Relaxed crystal structures

Pb4La2O7 (P-1), relaxed in r2SCAN+rVV10:
{"group": "P-1", "cell": {"a": 7.681, "b": 7.69, "c": 10.159, "alpha": 72.51, "beta": 84.32, "gamma": 62.06}, "sites": [["Pb", "2i", 0.1349, 0.0562, 0.1614], ["Pb", "2i", 0.1709, 0.5573, 0.1882], ["Pb", "2i", 0.3155, 0.3972, 0.846], ["Pb", "2i", 0.351, 0.9262, 0.8129], ["La", "2i", 0.0016, 0.2623, 0.4675], ["La", "2i", 0.4898, 0.7623, 0.4658], ["O", "2i", 0.0372, 0.3507, 0.2051], ["O", "2i", 0.1334, 0.9408, 0.3862], ["O", "2i", 0.1436, 0.2431, 0.8048], ["O", "2i", 0.1873, 0.463, 0.4138], ["O", "2i", 0.3336, 0.0221, 0.5878], ["O", "2i", 0.3522, 0.5415, 0.6286], ["O", "2i", 0.454, 0.9278, 0.2037]]}

Cs2In4O7 (P-31m), relaxed in r2SCAN+rVV10:
{"group": "P-31m", "cell": {"a": 5.708, "c": 7.428}, "sites": [["Cs", "2c", "1/3", "2/3", 0], ["In", "2d", "1/3", "2/3", 0.5], ["In", "2e", 0, 0, 0.2768], ["O", "1a", 0, 0, 0], ["O", "6k", 0.3538, 0, 0.3405]]}

Tl4As2O7 (P-3m1), relaxed in r2SCAN+rVV10:
{"group": "P-3m1", "cell": {"a": 5.899, "c": 7.548}, "sites": [["Tl", "2d", "1/3", "2/3", 0.067], ["Tl", "2d", "1/3", "2/3", 0.5824], ["As", "2c", 0, 0, 0.2343], ["O", "1a", 0, 0, 0], ["O", "6i", 0.158, 0.842, 0.2924]]}

Na2Bi4O7 (C2/c), relaxed in r2SCAN+rVV10:
{"group": "C2/c", "cell": {"a": 10.861, "b": 17.042, "c": 5.842, "beta": 119.31}, "sites": [["Na", "8f", 0.0698, 0.0851, 0.064], ["Bi", "8f", 0.1345, 0.2485, 0.6653], ["Bi", "8f", 0.1954, 0.4295, 0.2648], ["O", "4e", 0, 0.8185, 0.25], ["O", "8f", 0.1457, 0.1404, 0.4647], ["O", "8f", 0.1811, 0.31, 0.0478], ["O", "8f", 0.1949, 0.0164, 0.8965]]}

Na2Bi4O7 (P-1), relaxed in r2SCAN+rVV10:
{"group": "P-1", "cell": {"a": 7.035, "b": 7.392, "c": 11.009, "alpha": 80.66, "beta": 98.78, "gamma": 61.53}, "sites": [["Bi", "2i", 0.0531, 0.1642, 0.1107], ["Bi", "2i", 0.202, 0.6179, 0.2544], ["Bi", "2i", 0.3899, 0.3, 0.8713], ["Bi", "2i", 0.3203, 0.9047, 0.7428], ["Na", "2i", -0.0232, 0.3455, 0.4304], ["Na", "2i", 0.4767, 0.8101, 0.4393], ["O", "2i", -0.044, 0.4157, 0.1897], ["O", "2i", 0.0792, 0.9532, 0.2758], ["O", "2i", 0.1856, 0.1791, 0.8161], ["O", "2i", 0.2121, 0.4974, 0.4287], ["O", "2i", 0.2965, 0.0354, 0.5668], ["O", "2i", 0.4426, 0.4125, 0.7055], ["O", "2i", 0.3892, 1.0535, 0.1546]]}

Sr4Cu2O7 (Cmmm), relaxed in r2SCAN+rVV10:
{"group": "Cmmm", "cell": {"a": 15.538, "b": 8.022, "c": 3.384}, "sites": [["Sr", "4j", 0, 0.2348, 0.5], ["Sr", "4f", 0.25, 0.25, 0.5], ["Cu", "4g", 0.1218, 0, 0], ["O", "2a", 0, 0, 0], ["O", "4g", 0.2361, 0, 0], ["O", "8p", 0.1193, 0.2301, 0]]}

Rb2Tl4O7 (P-31m), relaxed in r2SCAN+rVV10:
{"group": "P-31m", "cell": {"a": 5.839, "c": 7.455}, "sites": [["Rb", "2c", "1/3", "2/3", 0], ["Tl", "2d", "1/3", "2/3", 0.5], ["Tl", "2e", 0, 0, 0.2821], ["O", "1a", 0, 0, 0], ["O", "6k", 0.3654, 0, 0.3249]]}

Tl4As2O7 (C2/c), relaxed in r2SCAN+rVV10:
{"group": "C2/c", "cell": {"a": 10.224, "b": 5.911, "c": 15.058, "beta": 90.13}, "sites": [["Tl", "8f", 0.3327, -0.0139, 0.2829], ["Tl", "8f", 0.3333, 0.0008, 0.5408], ["As", "8f", -0.0001, -0.0029, 0.3669], ["O", "4e", 0, 0.0321, 0.25], ["O", "8f", 0.1578, -0.0084, 0.3962], ["O", "8f", -0.0795, 0.2294, 0.4005], ["O", "8f", -0.0785, -0.2431, 0.391]]}
